Rb2TlPO4 (I-42m)

Rb2TlPO4 was built from Na2TlPO4 (I-42m; itself a constructed crystal) by replacing Na by Rb.

How was it computed?
Our DFT code relaxed the cell in HSE06, with our DFT code's soft PAW datasets, plane waves to 420 eV, Gaussian smearing of 0.02 eV. A copy was also relaxed with r2SCAN (our DFT code).

Computing times, on virtual CPUs of a shared AMD EPYC server
Method | k-points | One run
HSE06 (our DFT code) | 6×6×6 | 48 s on 4 CPUs
r2SCAN (our DFT code) | 6×6×6 | 47 s on 1 CPU
mBJ (VASP) | 6×6×6 | not given
HSEsol (our DFT code) | 3×3×3 | 42 s on 1 CPU
HSE06+BSE (VASP) | 6×6×6 | not given
One run is the wall time to compute the 8-atom cell from scratch, at fixed geometry with those k-points, plus any analysis of its bands, orbitals and charges, which differs between methods. Semilocal runs correct the energies, forces and stresses of HSEsol (our DFT code) for a coarse k-mesh, and a single run's time leaves them out. The time of a method with +BSE in its name includes its semilocal bands and screening, but not the run whose gap it borrows.

The cell's proportions changed by 26% as it relaxed. A machine-learned potential finds that this structure, once disturbed, distorts and gains at least 68 meV per atom. Spin-orbit coupling is left out of the properties listed below, though the crystal holds Tl. The formation energy's elemental references include orthorhombic P.

Where are the atoms?
The crystal is tetragonal (I-42m). Its primitive cell in JSON:
{"lattice_angstrom": [[-3.3791, 3.3791, 3.5019], [3.3791, -3.3791, 3.5019], [3.3791, 3.3791, -3.5019]], "species": ["O", "O", "O", "O", "Rb", "Rb", "P", "Tl"], "fractional": [[0.5036, 0.5036, 0.2643], [0.4964, 0.7607, 0.0], [0.2393, 0.2393, 0.7357], [0.7607, 0.4964, 0.0], [0.75, 0.25, 0.5], [0.25, 0.75, 0.5], [0.5, 0.5, 0.0], [0.0, 0.0, 0.0]]}

What does the calculation predict?
Method | Band gap (eV) | Formation energy (eV/atom) | Volume per atom (Å³) | Harmonic-mean electron mass (m_e)
HSE06 | 4.41 | −1.906 | 19.99 | n/a
r2SCAN | 3.52 | −2.028 | 19.60 | 1.880

In HSE06 the gap is nearly direct. HLE16 in the program VASP disagrees on the harmonic-mean electron mass, giving 3.022 m_e. mBJ in the program VASP disagrees on the harmonic-mean electron mass, giving 2.501 m_e. Excitons were added by the Bethe-Salpeter equation (HSE06+BSE, in VASP), on r2SCAN bands moved rigidly to the gap of HSE06. In tests, such excitons' binding energies lay 10 to 90% above those of published calculations. The ions are held still. In a polar crystal their screening weakens the real binding, at times severalfold if it is well under 1 eV. The equation's k-mesh and limited bands can put its refractive index 5% off, or 10% near the absorption edge. HSE06's gap is often 1 to 3 eV too narrow in a wide-gap crystal, and about 1 eV in a thin film, which puts the excitons too low by as much, and an index up to 15% too high. In HSE06+BSE, the lowest direct exciton's binding energy is 1.20 eV, the lowest bright exciton's energy is 3.25 eV and the mean refractive index at 589 nm is 1.95. The binding energy counts from the smallest direct gap, and that exciton is bright.

What is known of its stability?
At 0 K, HSE06 finds it unstable, with imaginary vibration at the zone centre (down to 65i cm⁻¹).